Relaxed structures from a DFT study of Re on Ru's site at the prismatic ⟨a⟩ edge dislocation in Ru (P63/mmc)

They can include metastable forms and reference structures, such as a clean host or a free molecule. Learned potentials proposed many of the starting structures, and made any amorphous part.

The defect in the dipole's cell (ReRu647), relaxed in PBEsol with the first 424 atoms held:
648
Lattice="36.5623 0 0 1.2785 27.9945 0 0 0 8.4954" pbc="T T T"
Ru 13.59 1.647 0.001
Ru 35.95 1.571 0.001
Ru 2.203 1.706 0.001
Ru 5.069 1.844 0.001
Ru 10.767 1.772 0.001
Ru 7.897 1.909 0.001
Ru 34.426 3.784 0.001
Ru 0.657 3.914 0.001
Ru 15.121 3.865 0.001
Ru 12.313 3.998 0.001
Ru 3.474 4.056 0.001
Ru 9.509 4.143 0.001
Ru 6.395 4.243 0.001
Ru 32.933 6.026 0.001
Ru 16.627 6.112 0.001
Ru 35.669 6.143 0.001
Ru 13.882 6.231 0.001
Ru 1.887 6.271 0.001
Ru 4.671 6.44 0
Ru 8.126 6.424 0.002
Ru 11.076 6.373 0.001
Ru 28.802 8.229 0.001
Ru 20.774 8.295 0.001
Ru 31.477 8.304 0.001
Ru 18.115 8.397 0.001
Ru 34.137 8.417 0.001
Ru 15.479 8.521 0.001
Ru 36.764 8.554 0.001
Ru 2.775 8.739 0.001
Ru 12.884 8.674 0.001
Ru 5.314 8.927 0
Ru 10.343 8.872 0.001
Ru 7.816 8.973 0
Ru 24.787 10.545 0.002
Ru 27.44 10.544 0.001
Ru 22.142 10.601 0.001
Ru 30.089 10.6 0.002
Ru 19.509 10.702 0.001
Ru 32.725 10.705 0.001
Ru 16.89 10.828 0.001
Ru 35.343 10.842 0.001
Ru 1.378 11.002 0.001
Ru 14.286 10.968 0.001
Ru 11.699 11.111 0
Ru 3.963 11.15 0
Ru 9.12 11.232 0
Ru 6.54 11.268 0
Ru 23.478 12.915 0.002
Ru 26.106 12.871 0.002
Ru 28.738 12.902 0.002
Ru 20.863 13.015 0.002
Ru 31.356 13.002 0.001
Ru 18.256 13.143 0.001
Ru 33.964 13.14 0.001
Ru 15.657 13.281 0.001
Ru 36.562 13.297 0.001
Ru 2.6 13.446 0.001
Ru 13.059 13.422 0.001
Ru 10.453 13.534 0
Ru 5.211 13.555 0
Ru 7.834 13.588 0
Ru 24.801 15.219 0.002
Ru 27.408 15.195 0.002
Ru 22.201 15.318 0.001
Ru 30.01 15.296 0.002
Ru 32.605 15.429 0.001
Ru 19.609 15.453 0.001
Ru 17.01 15.596 0.001
Ru 35.2 15.591 0.001
Ru 1.245 15.732 0.001
Ru 14.404 15.726 0.001
Ru 3.868 15.844 0.001
Ru 11.784 15.834 0.001
Ru 6.508 15.903 0
Ru 9.151 15.898 0
Ru 18.384 17.911 0.001
Ru 33.817 17.89 0.001
Ru 15.769 18.034 0.001
Ru 36.43 18.025 0.001
Ru 2.503 18.141 0.001
Ru 13.133 18.141 0.001
Ru 5.159 18.216 0.001
Ru 7.822 18.243 0
Ru 10.483 18.217 0.001
Ru 1.092 20.422 0.001
Ru 14.523 20.439 0.001
Ru 3.776 20.514 0.001
Ru 11.845 20.524 0.001
Ru 6.469 20.566 0.001
Ru 9.158 20.57 0.001
Ru 36.162 22.677 0.001
Ru 2.343 22.786 0.001
Ru 13.249 22.813 0.001
Ru 5.077 22.868 0.001
Ru 7.804 22.904 0.001
Ru 10.526 22.884 0.001
Ru 37.432 25.022 0.001
Ru 3.651 25.136 0.001
Ru 14.694 25.067 0.001
Ru 6.417 25.216 0.001
Ru 9.171 25.229 0.001
Ru 11.925 25.176 0.001
Ru 2.173 27.36 0.001
Ru 13.38 27.418 0.001
Ru 4.981 27.483 0.001
Ru 10.567 27.534 0.001
Ru 7.786 27.562 0.001
Ru 0.827 0.902 2.125
Ru 3.659 1.037 2.125
Ru 12.157 0.965 2.125
Ru 6.496 1.134 2.125
Ru 9.307 1.102 2.125
Ru 35.86 3.106 2.125
Ru 2.108 3.243 2.125
Ru 13.678 3.187 2.125
Ru 10.872 3.315 2.124
Ru 4.968 3.399 2.125
Ru 7.934 3.515 2.124
Ru 34.339 5.323 2.125
Ru 0.541 5.446 2.125
Ru 15.217 5.404 2.125
Ru 12.43 5.527 2.125
Ru 3.346 5.568 2.125
Ru 6.318 5.638 2.125
Ru 9.603 5.611 2.124
Ru 30.161 7.484 2.125
Ru 19.414 7.556 2.125
Ru 32.845 7.577 2.125
Ru 16.748 7.666 2.125
Ru 35.508 7.695 2.125
Ru 1.57 7.84 2.125
Ru 14.112 7.795 2.125
Ru 4.108 8.04 2.125
Ru 6.596 8.019 2.122
Ru 11.534 7.96 2.124
Ru 9.025 8.075 2.125
Ru 23.453 9.779 2.125
Ru 26.115 9.755 2.125
Ru 28.778 9.782 2.125
Ru 20.803 9.855 2.125
Ru 31.433 9.858 2.125
Ru 18.169 9.961 2.125
Ru 34.069 9.974 2.125
Ru 15.552 10.085 2.125
Ru 36.681 10.11 2.125
Ru 12.957 10.219 2.124
Ru 2.706 10.267 2.124
Ru 5.28 10.43 2.124
Ru 10.38 10.374 2.124
Ru 7.823 10.495 2.124
Ru 24.786 12.099 2.125
Ru 27.429 12.095 2.126
Ru 22.152 12.162 2.125
Ru 30.068 12.155 2.125
Ru 19.533 12.269 2.125
Ru 32.691 12.267 2.125
Ru 16.926 12.399 2.125
Ru 35.298 12.409 2.125
Ru 14.328 12.541 2.125
Ru 1.331 12.571 2.125
Ru 3.927 12.704 2.124
Ru 11.735 12.678 2.124
Ru 6.529 12.803 2.124
Ru 9.135 12.777 2.124
Ru 26.103 14.41 2.126
Ru 28.726 14.444 2.126
Ru 23.483 14.462 2.125
Ru 20.877 14.573 2.125
Ru 31.336 14.554 2.125
Ru 18.28 14.714 2.125
Ru 33.936 14.703 2.125
Ru 15.679 14.852 2.125
Ru 36.534 14.86 2.125
Ru 2.579 14.997 2.124
Ru 13.073 14.981 2.124
Ru 5.198 15.096 2.124
Ru 7.83 15.126 2.124
Ru 10.457 15.081 2.124
Ru 19.65 17.027 2.125
Ru 32.559 16.998 2.125
Ru 17.046 17.167 2.125
Ru 35.156 17.157 2.125
Ru 1.212 17.295 2.125
Ru 14.427 17.294 2.125
Ru 3.847 17.399 2.124
Ru 11.796 17.395 2.124
Ru 6.497 17.454 2.124
Ru 9.149 17.451 2.124
Ru 15.822 19.598 2.125
Ru 36.362 19.583 2.125
Ru 2.46 19.695 2.125
Ru 13.163 19.7 2.124
Ru 5.136 19.769 2.124
Ru 7.815 19.795 2.124
Ru 10.493 19.772 2.124
Ru 1.005 21.973 2.125
Ru 14.585 21.995 2.125
Ru 3.73 22.066 2.125
Ru 6.45 22.121 2.124
Ru 9.16 22.127 2.124
Ru 11.872 22.081 2.124
Ru 2.289 24.333 2.125
Ru 5.052 24.422 2.124
Ru 10.537 24.442 2.125
Ru 13.284 24.367 2.125
Ru 7.796 24.463 2.124
Ru 14.748 26.611 2.125
Ru 37.363 26.559 2.125
Ru 3.606 26.682 2.125
Ru 11.949 26.733 2.125
Ru 6.4 26.777 2.125
Ru 9.174 26.795 2.124
Ru 13.59 1.647 4.249
Ru 35.95 1.571 4.249
Ru 2.203 1.706 4.249
Ru 5.069 1.844 4.248
Ru 10.767 1.772 4.249
Ru 7.897 1.909 4.248
Ru 34.426 3.784 4.249
Ru 0.657 3.914 4.249
Ru 15.121 3.864 4.249
Ru 12.313 3.998 4.249
Ru 3.474 4.056 4.248
Ru 9.509 4.143 4.249
Ru 6.395 4.243 4.249
Ru 32.933 6.026 4.249
Ru 16.627 6.112 4.249
Ru 35.669 6.143 4.249
Ru 13.882 6.231 4.248
Ru 1.887 6.271 4.248
Ru 4.671 6.439 4.248
Ru 8.126 6.424 4.25
Ru 11.076 6.373 4.249
Ru 28.802 8.229 4.249
Ru 20.774 8.295 4.249
Ru 31.477 8.304 4.249
Ru 18.115 8.397 4.249
Ru 34.137 8.417 4.249
Ru 15.479 8.521 4.249
Ru 36.764 8.554 4.249
Ru 2.775 8.739 4.248
Ru 12.884 8.674 4.248
Ru 5.314 8.927 4.248
Ru 10.343 8.872 4.249
Ru 7.816 8.973 4.247
Ru 24.787 10.545 4.249
Ru 27.44 10.544 4.249
Ru 22.142 10.601 4.249
Ru 30.089 10.6 4.249
Ru 19.509 10.702 4.249
Ru 32.725 10.705 4.249
Ru 16.89 10.828 4.249
Ru 35.343 10.842 4.249
Ru 1.378 11.002 4.248
Ru 14.286 10.968 4.249
Ru 11.699 11.111 4.248
Ru 3.963 11.15 4.248
Ru 9.12 11.232 4.248
Ru 6.54 11.268 4.248
Ru 23.478 12.915 4.249
Ru 26.106 12.871 4.249
Ru 28.738 12.902 4.249
Ru 20.863 13.015 4.249
Ru 31.356 13.002 4.249
Ru 18.256 13.143 4.249
Ru 33.964 13.14 4.249
Ru 15.657 13.281 4.249
Ru 36.562 13.297 4.249
Ru 2.6 13.446 4.248
Ru 13.059 13.422 4.248
Ru 10.453 13.534 4.248
Ru 5.211 13.555 4.248
Ru 7.834 13.588 4.248
Ru 24.801 15.219 4.25
Ru 27.408 15.195 4.249
Ru 22.201 15.318 4.249
Ru 30.01 15.296 4.249
Ru 32.605 15.429 4.249
Ru 19.609 15.453 4.249
Ru 17.01 15.596 4.249
Ru 35.2 15.591 4.249
Ru 1.245 15.732 4.248
Ru 14.404 15.726 4.248
Ru 3.868 15.844 4.248
Ru 11.784 15.834 4.248
Ru 6.508 15.903 4.248
Ru 9.151 15.898 4.248
Ru 18.384 17.911 4.249
Ru 33.817 17.89 4.249
Ru 15.769 18.034 4.249
Ru 36.43 18.025 4.249
Ru 2.503 18.141 4.248
Ru 13.133 18.141 4.248
Ru 5.159 18.216 4.248
Ru 7.822 18.243 4.248
Ru 10.483 18.217 4.248
Ru 1.092 20.422 4.249
Ru 14.523 20.439 4.248
Ru 3.776 20.514 4.248
Ru 11.845 20.524 4.248
Ru 6.469 20.566 4.248
Ru 9.158 20.57 4.248
Ru 36.162 22.677 4.249
Ru 2.343 22.786 4.249
Ru 13.249 22.813 4.248
Ru 5.077 22.868 4.248
Ru 7.804 22.904 4.248
Ru 10.526 22.884 4.248
Ru 37.432 25.022 4.249
Ru 3.651 25.136 4.249
Ru 14.694 25.067 4.249
Ru 6.417 25.216 4.248
Ru 9.171 25.229 4.248
Ru 11.925 25.176 4.248
Ru 2.173 27.36 4.249
Ru 13.38 27.418 4.249
Ru 4.981 27.483 4.249
Ru 10.567 27.534 4.248
Ru 7.786 27.562 4.248
Ru 0.827 0.902 6.372
Ru 3.659 1.037 6.372
Ru 12.157 0.965 6.373
Ru 6.496 1.134 6.372
Ru 9.307 1.102 6.372
Ru 35.86 3.106 6.372
Ru 2.108 3.243 6.372
Ru 13.678 3.187 6.373
Ru 10.872 3.315 6.372
Ru 4.968 3.399 6.372
Ru 7.934 3.515 6.372
Ru 34.339 5.323 6.372
Ru 0.541 5.446 6.372
Ru 15.217 5.404 6.373
Ru 12.43 5.527 6.373
Ru 3.346 5.568 6.373
Ru 6.318 5.638 6.373
Ru 9.602 5.611 6.372
Ru 30.161 7.484 6.373
Ru 19.414 7.556 6.373
Ru 32.845 7.577 6.372
Ru 16.748 7.666 6.373
Ru 35.508 7.695 6.373
Ru 1.57 7.84 6.373
Ru 14.112 7.795 6.372
Ru 4.108 8.04 6.372
Ru 6.596 8.019 6.37
Ru 11.534 7.96 6.372
Ru 9.025 8.075 6.372
Ru 23.453 9.779 6.373
Ru 26.115 9.755 6.373
Ru 28.778 9.782 6.373
Ru 20.803 9.855 6.373
Ru 31.433 9.858 6.373
Ru 18.169 9.961 6.373
Ru 34.069 9.974 6.373
Ru 15.552 10.085 6.372
Ru 36.681 10.11 6.372
Ru 12.957 10.219 6.372
Ru 2.706 10.267 6.372
Ru 5.28 10.43 6.371
Ru 10.38 10.374 6.372
Ru 7.823 10.495 6.371
Ru 24.786 12.099 6.373
Ru 27.429 12.095 6.373
Ru 22.152 12.162 6.373
Ru 30.068 12.155 6.373
Ru 19.533 12.269 6.373
Ru 32.691 12.267 6.373
Ru 16.926 12.399 6.372
Ru 35.298 12.409 6.372
Ru 14.328 12.541 6.372
Ru 1.331 12.571 6.372
Ru 3.927 12.704 6.372
Ru 11.735 12.678 6.372
Ru 6.529 12.803 6.371
Ru 9.135 12.777 6.371
Ru 26.103 14.41 6.373
Ru 28.726 14.444 6.373
Ru 23.483 14.462 6.373
Ru 20.877 14.573 6.373
Ru 31.336 14.554 6.373
Ru 18.28 14.714 6.372
Ru 33.936 14.703 6.373
Ru 15.679 14.852 6.372
Ru 36.534 14.86 6.372
Ru 2.579 14.997 6.372
Ru 13.073 14.981 6.372
Ru 5.198 15.096 6.371
Ru 7.83 15.126 6.372
Ru 10.457 15.081 6.371
Ru 19.65 17.027 6.373
Ru 32.559 16.998 6.373
Ru 17.046 17.167 6.372
Ru 35.156 17.157 6.373
Ru 1.212 17.295 6.372
Ru 14.427 17.294 6.372
Ru 3.847 17.399 6.372
Ru 11.796 17.395 6.372
Ru 6.497 17.454 6.372
Ru 9.149 17.451 6.372
Ru 15.822 19.598 6.372
Ru 36.362 19.583 6.372
Ru 2.46 19.695 6.372
Ru 13.163 19.7 6.372
Ru 5.136 19.769 6.372
Ru 7.815 19.795 6.372
Ru 10.493 19.772 6.372
Ru 1.005 21.973 6.372
Ru 14.585 21.995 6.372
Ru 3.73 22.066 6.372
Ru 6.45 22.121 6.372
Ru 9.16 22.127 6.372
Ru 11.872 22.081 6.372
Ru 2.289 24.333 6.372
Ru 5.052 24.422 6.372
Ru 10.537 24.442 6.372
Ru 13.284 24.367 6.372
Ru 7.796 24.463 6.372
Ru 14.748 26.611 6.372
Ru 37.363 26.559 6.372
Ru 3.606 26.682 6.372
Ru 11.949 26.733 6.372
Ru 6.4 26.777 6.372
Ru 9.174 26.795 6.372
Ru 27.539 1.217 -0.001
Ru 30.332 1.316 0
Ru 19.191 1.385 0
Ru 33.14 1.442 0
Ru 16.395 1.512 0
Ru 26.142 3.533 0
Ru 20.653 3.628 -0.001
Ru 23.401 3.553 0
Ru 17.89 3.741 0
Ru 31.651 3.666 0
Ru 22.066 5.914 0
Ru 24.777 5.869 0
Ru 27.488 5.876 0
Ru 30.206 5.931 0.001
Ru 19.353 5.999 0.001
Ru 23.445 8.224 0.001
Ru 26.122 8.202 0.001
Ru 26.112 17.499 0.002
Ru 23.556 17.621 0.001
Ru 28.655 17.571 0.002
Ru 31.23 17.734 0.001
Ru 20.979 17.775 0.001
Ru 24.908 19.923 -0.001
Ru 22.399 20.034 0
Ru 27.332 19.975 0.004
Ru 19.823 20.2 0
Ru 32.366 20.162 0
Ru 17.188 20.329 0.001
Ru 34.992 20.304 0.001
Ru 30.609 22.43 0
Ru 21.5 22.467 0
Ru 18.716 22.591 0
Ru 33.406 22.553 0
Ru 15.98 22.707 0.001
Ru 26.016 24.453 0.002
Ru 20.256 24.809 -0.001
Ru 31.839 24.757 0
Ru 17.465 24.946 -0.001
Ru 34.645 24.895 0
Ru 24.636 26.883 0.002
Ru 27.441 26.854 0.001
Ru 21.779 27.03 -0.001
Ru 35.924 27.229 0.001
Ru 16.176 27.292 0.001
Ru 26.143 0.434 2.122
Ru 23.383 0.458 2.123
Ru 28.958 0.514 2.123
Ru 20.56 0.577 2.123
Ru 31.768 0.641 2.123
Ru 17.762 0.705 2.123
Ru 14.957 0.839 2.124
Ru 34.579 0.772 2.124
Ru 22.012 2.821 2.123
Ru 24.768 2.766 2.123
Ru 27.526 2.783 2.123
Ru 19.245 2.929 2.123
Ru 30.288 2.863 2.123
Ru 33.071 2.979 2.124
Ru 16.471 3.051 2.124
Ru 23.413 5.112 2.124
Ru 26.135 5.093 2.124
Ru 28.86 5.128 2.124
Ru 20.691 5.181 2.124
Ru 31.596 5.213 2.124
Ru 17.957 5.288 2.124
Ru 24.78 7.426 2.124
Ru 27.47 7.431 2.124
Ru 22.093 7.472 2.125
Ru 27.395 16.729 2.126
Ru 24.815 16.763 2.125
Ru 22.237 16.884 2.125
Ru 29.972 16.851 2.125
Ru 26.117 19.025 2.126
Ru 23.592 19.123 2.124
Ru 28.619 19.074 2.125
Ru 21.052 19.323 2.124
Ru 31.158 19.266 2.124
Ru 33.734 19.446 2.124
Ru 18.457 19.473 2.124
Ru 29.314 21.546 2.124
Ru 22.839 21.612 2.123
Ru 25.806 21.577 2.119
Ru 32.065 21.731 2.124
Ru 20.048 21.765 2.124
Ru 17.308 21.882 2.124
Ru 34.837 21.855 2.124
Ru 27.574 23.746 2.121
Ru 24.412 23.85 2.122
Ru 30.466 23.948 2.123
Ru 21.623 23.999 2.122
Ru 18.812 24.13 2.123
Ru 33.291 24.086 2.124
Ru 36.076 24.216 2.124
Ru 16.048 24.255 2.124
Re 26.045 26.069 2.122
Ru 28.874 26.145 2.122
Ru 23.169 26.216 2.122
Ru 20.342 26.349 2.123
Ru 31.748 26.295 2.123
Ru 34.552 26.43 2.124
Ru 17.544 26.485 2.124
Ru 24.765 1.199 4.247
Ru 27.539 1.217 4.246
Ru 21.992 1.258 4.246
Ru 30.332 1.316 4.247
Ru 19.191 1.385 4.247
Ru 33.14 1.442 4.248
Ru 16.395 1.512 4.248
Ru 26.142 3.533 4.247
Ru 20.653 3.628 4.248
Ru 23.401 3.553 4.247
Ru 28.888 3.576 4.248
Ru 17.89 3.741 4.248
Ru 31.651 3.666 4.248
Ru 22.066 5.914 4.248
Ru 24.777 5.869 4.248
Ru 27.488 5.876 4.248
Ru 30.206 5.932 4.248
Ru 19.353 5.999 4.248
Ru 23.445 8.224 4.248
Ru 26.122 8.202 4.249
Ru 26.112 17.499 4.249
Ru 23.556 17.621 4.249
Ru 28.655 17.571 4.25
Ru 31.23 17.734 4.249
Ru 20.978 17.775 4.249
Ru 24.908 19.923 4.247
Ru 22.399 20.034 4.249
Ru 27.332 19.975 4.25
Ru 29.826 19.958 4.248
Ru 19.823 20.2 4.248
Ru 32.366 20.162 4.248
Ru 17.188 20.329 4.248
Ru 34.992 20.303 4.248
Ru 27.673 22.337 4.247
Ru 24.311 22.377 4.246
Ru 30.609 22.43 4.246
Ru 21.5 22.467 4.246
Ru 18.716 22.591 4.247
Ru 33.406 22.553 4.248
Ru 15.98 22.707 4.248
Ru 26.016 24.453 4.243
Ru 28.983 24.603 4.246
Ru 23.055 24.682 4.246
Ru 20.256 24.809 4.246
Ru 31.84 24.757 4.246
Ru 17.465 24.946 4.248
Ru 34.645 24.895 4.248
Ru 24.636 26.883 4.243
Ru 27.441 26.854 4.243
Ru 21.779 27.03 4.246
Ru 30.285 26.961 4.246
Ru 33.117 27.1 4.248
Ru 18.979 27.158 4.247
Ru 35.924 27.229 4.248
Ru 16.176 27.292 4.248
Ru 26.145 0.433 6.37
Ru 23.38 0.459 6.37
Ru 28.96 0.514 6.37
Ru 20.559 0.577 6.37
Ru 31.766 0.641 6.371
Ru 17.764 0.705 6.371
Ru 14.957 0.839 6.372
Ru 34.58 0.771 6.372
Ru 22.015 2.818 6.371
Ru 24.768 2.767 6.371
Ru 27.523 2.78 6.371
Ru 19.246 2.928 6.371
Ru 30.287 2.862 6.371
Ru 33.071 2.979 6.372
Ru 16.471 3.051 6.372
Ru 23.413 5.111 6.371
Ru 26.134 5.092 6.371
Ru 28.86 5.129 6.372
Ru 20.69 5.182 6.372
Ru 31.595 5.213 6.372
Ru 17.957 5.288 6.372
Ru 24.78 7.426 6.372
Ru 27.47 7.431 6.372
Ru 22.093 7.472 6.372
Ru 27.395 16.73 6.373
Ru 24.815 16.764 6.373
Ru 22.237 16.884 6.373
Ru 29.972 16.851 6.373
Ru 26.117 19.026 6.373
Ru 23.591 19.124 6.372
Ru 28.619 19.075 6.372
Ru 21.051 19.321 6.372
Ru 31.159 19.265 6.372
Ru 33.734 19.445 6.372
Ru 18.457 19.473 6.372
Ru 29.312 21.549 6.372
Ru 22.844 21.617 6.37
Ru 25.805 21.582 6.366
Ru 32.063 21.732 6.372
Ru 20.05 21.765 6.371
Ru 17.308 21.882 6.372
Ru 34.837 21.855 6.372
Ru 27.582 23.746 6.369
Ru 24.405 23.851 6.37
Ru 30.469 23.947 6.371
Ru 21.622 23.997 6.37
Ru 18.813 24.131 6.371
Ru 33.289 24.086 6.371
Ru 36.076 24.216 6.372
Ru 16.047 24.254 6.372
Ru 26.046 26.067 6.369
Ru 28.875 26.148 6.37
Ru 23.166 26.218 6.37
Ru 20.345 26.348 6.37
Ru 31.744 26.294 6.37
Ru 34.553 26.43 6.372
Ru 17.543 26.485 6.371
Ru 24.765 1.199 8.493
Ru 21.992 1.258 8.495
Ru 28.888 3.576 8.495
Ru 29.826 19.958 8.494
Ru 27.673 22.337 8.491
Ru 24.311 22.377 8.494
Ru 28.983 24.603 8.493
Ru 23.054 24.682 8.494
Ru 30.285 26.961 8.494
Ru 33.116 27.1 8.495
Ru 18.979 27.158 8.495
